Relaxed surfaces of InAl2BiSb2 (Imm2)

Miller indices refer to the conventional cell with roughly a = 4.5 Å, b = 4.5 Å, c = 19.0 Å. A slab's termination, or an adsorbate's site, needn't be the most stable one. Unless it was free, the lattice is the bulk crystal's, which may come from another functional.

A (001) slab (8 Al, 4 Bi, 4 In and 8 Sb atoms), relaxed in r2SCAN+rVV10 with the first 14 atoms held:
24
Lattice="6.3262 0 0 0.0185 6.3262 0 0 0 33.5212" pbc="T T F"
Sb 4.749 1.582 11.905
Sb 1.595 4.745 11.905
Al 0 0 13.409
Al 3.172 3.163 13.409
Bi 1.586 1.582 14.975
Bi 4.758 4.745 14.975
In 3.163 0 16.761
In 0.009 3.163 16.761
Sb 4.749 1.582 18.452
Sb 1.595 4.745 18.452
Al 0 0 19.935
Al 3.172 3.163 19.935
Sb 1.586 1.582 21.435
Sb 4.758 4.745 21.435
In 0 0 8.601
Sb 1.89 1.885 8.794
Sb 4.454 4.441 8.794
Al 3.163 0 10.373
Al 0.009 3.163 10.373
Al 3.163 0 22.97
Al 0.009 3.163 22.97
Bi 5.105 1.225 24.639
Bi 1.24 5.101 24.639
In 3.172 3.163 24.835

A (100) slab (10 Al, 5 Bi, 5 In and 10 Sb atoms), relaxed in r2SCAN+rVV10:
30
Lattice="4.4798 0 0 0 19.0612 0 0 0 23.3935" pbc="T T F"
Bi 2.24 7.8 6.772
Sb 2.24 1.851 7.027
Sb 2.24 14.274 7.049
In 0 0.371 7.746
Al 0 6.553 7.746
Al 0 13.042 7.823
In 2.24 9.291 9.286
Al 2.24 3.058 9.415
Al 2.24 15.532 9.42
Bi 0 17.128 9.431
Sb 0 4.571 9.505
Sb 0 11.002 9.483
Sb 2.24 1.614 11.697
Al 0 6.099 11.697
Bi 2.24 7.679 11.697
Al 0 12.518 11.697
Sb 2.24 14.061 11.697
In 0 18.948 11.697
Sb 0 4.571 13.888
Sb 0 11.002 13.911
Al 2.24 3.058 13.978
Al 2.24 15.532 13.973
Bi 0 17.128 13.963
In 2.24 9.291 14.108
In 0 0.371 15.647
Al 0 6.553 15.647
Al 0 13.042 15.571
Sb 2.24 14.274 16.344
Sb 2.24 1.851 16.366
Bi 2.24 7.8 16.621

A (001) slab (8 Al, 4 Bi, 4 In and 8 Sb atoms), relaxed in r2SCAN+rVV10 with the first 12 atoms held:
24
Lattice="4.4798 0 0 0 8.9335 0 0 0 31.7352" pbc="T T F"
Sb 0 2.233 11.905
Sb 0 6.7 11.905
Al 0 0 13.409
Al 0 4.467 13.409
Bi 2.24 0 14.975
Bi 2.24 4.467 14.975
In 2.24 2.233 16.761
In 2.24 6.7 16.761
Sb 0 2.233 18.452
Sb 0 6.7 18.452
Al 0 0 19.935
Al 0 4.467 19.935
In 0 8.563 7.201
In 0 5.734 7.737
Sb 2.24 4.389 8.817
Sb 2.24 0.013 8.914
Al 2.24 2.22 10.409
Al 2.24 6.648 10.385
Sb 2.24 0 21.302
Sb 2.24 4.467 21.55
Al 2.24 2.102 22.955
Al 2.24 6.833 22.956
Bi 0 1.513 24.572
Bi 0 7.414 24.576

A (116) slab (10 Al, 5 Bi, 5 In and 10 Sb atoms), relaxed in r2SCAN+rVV10 with the first 6 atoms held:
30
Lattice="6.3262 0 0 -0.0277 13.4491 0 0 0 23.6378" pbc="T T F"
Bi 4.758 2.142 11.713
Al -0.009 13.365 11.729
Sb 4.74 11.184 11.788
In 0.009 4.523 11.852
Sb 4.749 6.838 11.925
Al 0 9.005 11.851
Bi 4.591 6.627 6.838
Sb 4.594 2.17 7.152
Sb 4.427 11.324 7.18
Al 5.846 4.411 7.848
In 5.89 9.005 7.797
Al 5.814 13.431 7.967
Al 3.187 2.137 9.434
Bi 1.671 4.431 9.484
In 3.322 6.81 9.469
Al 3.187 11.226 9.556
Sb 1.595 13.398 9.572
Sb 1.611 9.059 9.698
Sb 1.611 8.985 14.004
Bi 1.618 13.342 13.955
Sb 1.679 4.587 14.135
Al 3.187 6.805 14.13
Al 3.246 11.12 14.061
In 3.289 2.263 14.215
Al 5.906 4.548 15.722
Al 5.868 8.943 15.662
In 5.816 13.437 15.861
Sb 4.597 6.75 16.411
Bi 4.386 11.038 16.584
Sb 4.682 2.409 16.692

A (010) slab (10 Al, 5 Bi, 5 In and 10 Sb atoms), relaxed in r2SCAN+rVV10:
30
Lattice="4.4668 0 0 0 19.0612 0 0 0 23.4196" pbc="T T F"
Bi 0 11.457 6.905
Sb 0 17.409 6.899
Sb 0 4.95 7.054
Al 2.233 3.691 7.771
In 2.233 9.931 7.786
Al 2.233 16.222 7.766
Al 0 6.206 9.427
Al 0 12.71 9.364
In 0 18.849 9.355
Bi 2.233 1.594 9.474
Sb 2.233 7.708 9.467
Sb 2.233 14.227 9.507
Al 2.233 3.204 11.71
Sb 0 4.743 11.71
In 2.233 9.431 11.71
Bi 0 11.242 11.71
Al 2.233 15.753 11.71
Sb 0 17.258 11.71
Bi 2.233 1.594 13.946
Sb 2.233 14.227 13.913
Al 0 6.206 13.992
Sb 2.233 7.708 13.952
Al 0 12.71 14.056
In 0 18.849 14.064
Al 2.233 3.691 15.649
In 2.233 9.931 15.634
Al 2.233 16.222 15.653
Sb 0 4.95 16.366
Bi 0 11.457 16.515
Sb 0 17.409 16.521
